Relaxed structures: ZnSbI

In ZnSbI, every Sb atom was replaced by P, As or Bi. Each began in the structure of ZnSbI, and the atoms and the lattice relaxed within its symmetry.

ZnSbI (Cmcm), relaxed in vdW-DF3-opt2 (Quantum ESPRESSO):
{"group": "Cmcm", "cell": {"a": 4.623, "b": 20.842, "c": 4.197}, "sites": [["I", "4c", 0, 0.1852, 0.25], ["Sb", "4c", 0, 0.4543, 0.25], ["Zn", "4c", 0, 0.1057, 0.75]]}

ZnSbI (Cmcm), relaxed in LDA (GPAW):
{"group": "Cmcm", "cell": {"a": 4.523, "b": 20.377, "c": 4.112}, "sites": [["I", "4c", 0, 0.1859, 0.25], ["Sb", "4c", 0, 0.4538, 0.25], ["Zn", "4c", 0, 0.1061, 0.75]]}

ZnSbI (Cmcm), relaxed in r2SCAN+rVV10 (our DFT code):
{"group": "Cmcm", "cell": {"a": 4.599, "b": 21.063, "c": 4.17}, "sites": [["I", "4c", 0, 0.1826, 0.25], ["Sb", "4c", 0, 0.4551, 0.25], ["Zn", "4c", 0, 0.1044, 0.75]]}

ZnSbI (Cmcm), relaxed in HSE06+D3(BJ) (our DFT code):
{"group": "Cmcm", "cell": {"a": 4.563, "b": 20.621, "c": 4.137}, "sites": [["I", "4c", 0, 0.1858, 0.25], ["Sb", "4c", 0, 0.4548, 0.25], ["Zn", "4c", 0, 0.1062, 0.75]]}

ZnPI (Cmcm), unstable to distortion according to a learned potential, relaxed in rVV10 (our DFT code):
{"group": "Cmcm", "cell": {"a": 4.085, "b": 20.91, "c": 3.876}, "sites": [["I", "4c", 0, 0.1771, 0.25], ["P", "4c", 0, 0.4687, 0.25], ["Zn", "4c", 0, 0.0907, 0.75]]}

ZnPI (Cmcm), unstable to distortion according to a learned potential, relaxed in HSE06+D3(BJ) (our DFT code):
{"group": "Cmcm", "cell": {"a": 4.072, "b": 20.759, "c": 3.691}, "sites": [["I", "4c", 0, 0.1772, 0.25], ["P", "4c", 0, 0.4669, 0.25], ["Zn", "4c", 0, 0.0901, 0.75]]}

ZnPI (Cmcm), unstable to distortion according to a learned potential, relaxed in LDA (CP2K):
{"group": "Cmcm", "cell": {"a": 3.989, "b": 20.472, "c": 3.79}, "sites": [["I", "4c", 0, 0.1759, 0.25], ["P", "4c", 0, 0.4688, 0.25], ["Zn", "4c", 0, 0.09, 0.75]]}

ZnAsI (Cmcm), relaxed in rVV10 (our DFT code):
{"group": "Cmcm", "cell": {"a": 4.326, "b": 20.914, "c": 4.014}, "sites": [["As", "4c", 0, 0.4621, 0.25], ["I", "4c", 0, 0.1805, 0.25], ["Zn", "4c", 0, 0.0964, 0.75]]}

ZnAsI (Cmcm), relaxed in HSE06+D3(BJ) (our DFT code):
{"group": "Cmcm", "cell": {"a": 4.24, "b": 20.686, "c": 3.865}, "sites": [["As", "4c", 0, 0.4626, 0.25], ["I", "4c", 0, 0.1796, 0.25], ["Zn", "4c", 0, 0.0954, 0.75]]}

ZnAsI (Cmcm), relaxed in LDA (CP2K):
{"group": "Cmcm", "cell": {"a": 4.223, "b": 20.531, "c": 3.894}, "sites": [["As", "4c", 0, 0.462, 0.25], ["I", "4c", 0, 0.1791, 0.25], ["Zn", "4c", 0, 0.095, 0.75]]}

ZnBiI (Cmcm), relaxed in rVV10 (our DFT code):
{"group": "Cmcm", "cell": {"a": 4.868, "b": 20.638, "c": 4.412}, "sites": [["Bi", "4c", 0, 0.45, 0.25], ["I", "4c", 0, 0.1904, 0.25], ["Zn", "4c", 0, 0.1122, 0.75]]}

ZnBiI (Cmcm), relaxed in vdW-DF3-opt2 (Quantum ESPRESSO):
{"group": "Cmcm", "cell": {"a": 4.8, "b": 20.624, "c": 4.334}, "sites": [["Bi", "4c", 0, 0.4504, 0.25], ["I", "4c", 0, 0.1885, 0.25], ["Zn", "4c", 0, 0.1107, 0.75]]}

ZnBiI (Cmcm), relaxed in LDA (GPAW):
{"group": "Cmcm", "cell": {"a": 4.69, "b": 20.2, "c": 4.244}, "sites": [["Bi", "4c", 0, 0.4499, 0.25], ["I", "4c", 0, 0.189, 0.25], ["Zn", "4c", 0, 0.1113, 0.75]]}

ZnBiI (Cmcm), relaxed in r2SCAN+rVV10 (our DFT code):
{"group": "Cmcm", "cell": {"a": 4.78, "b": 20.862, "c": 4.285}, "sites": [["Bi", "4c", 0, 0.451, 0.25], ["I", "4c", 0, 0.1855, 0.25], ["Zn", "4c", 0, 0.1087, 0.75]]}

ZnBiI (Cmcm), relaxed in HSE06+D3(BJ) (our DFT code):
{"group": "Cmcm", "cell": {"a": 4.744, "b": 20.296, "c": 4.254}, "sites": [["Bi", "4c", 0, 0.4505, 0.25], ["I", "4c", 0, 0.1892, 0.25], ["Zn", "4c", 0, 0.1106, 0.75]]}

ZnBiI (Cmcm), held on the lattice of ZnSbI, relaxed in r2SCAN+D3(BJ) (our DFT code):
{"group": "Cmcm", "cell": {"a": 4.598, "b": 21.155, "c": 4.169}, "sites": [["Bi", "4c", 0, 0.4514, 0.25], ["I", "4c", 0, 0.188, 0.25], ["Zn", "4c", 0, 0.111, 0.75]]}

ZnBiI (Cmcm), held on the lattice of ZnSbI, relaxed in rVV10 (our DFT code):
{"group": "Cmcm", "cell": {"a": 4.681, "b": 20.887, "c": 4.267}, "sites": [["Bi", "4c", 0, 0.4501, 0.25], ["I", "4c", 0, 0.193, 0.25], ["Zn", "4c", 0, 0.1144, 0.75]]}

ZnBiI (Cmcm), held on the lattice of ZnSbI, relaxed in HSE06+D3(BJ) (our DFT code):
{"group": "Cmcm", "cell": {"a": 4.563, "b": 20.626, "c": 4.137}, "sites": [["Bi", "4c", 0, 0.451, 0.25], ["I", "4c", 0, 0.1913, 0.25], ["Zn", "4c", 0, 0.1128, 0.75]]}

ZnBiI (Cmcm), held on the lattice of ZnSbI, relaxed in LDA (CP2K):
{"group": "Cmcm", "cell": {"a": 4.556, "b": 20.616, "c": 4.136}, "sites": [["Bi", "4c", 0, 0.4509, 0.25], ["I", "4c", 0, 0.1905, 0.25], ["Zn", "4c", 0, 0.112, 0.75]]}
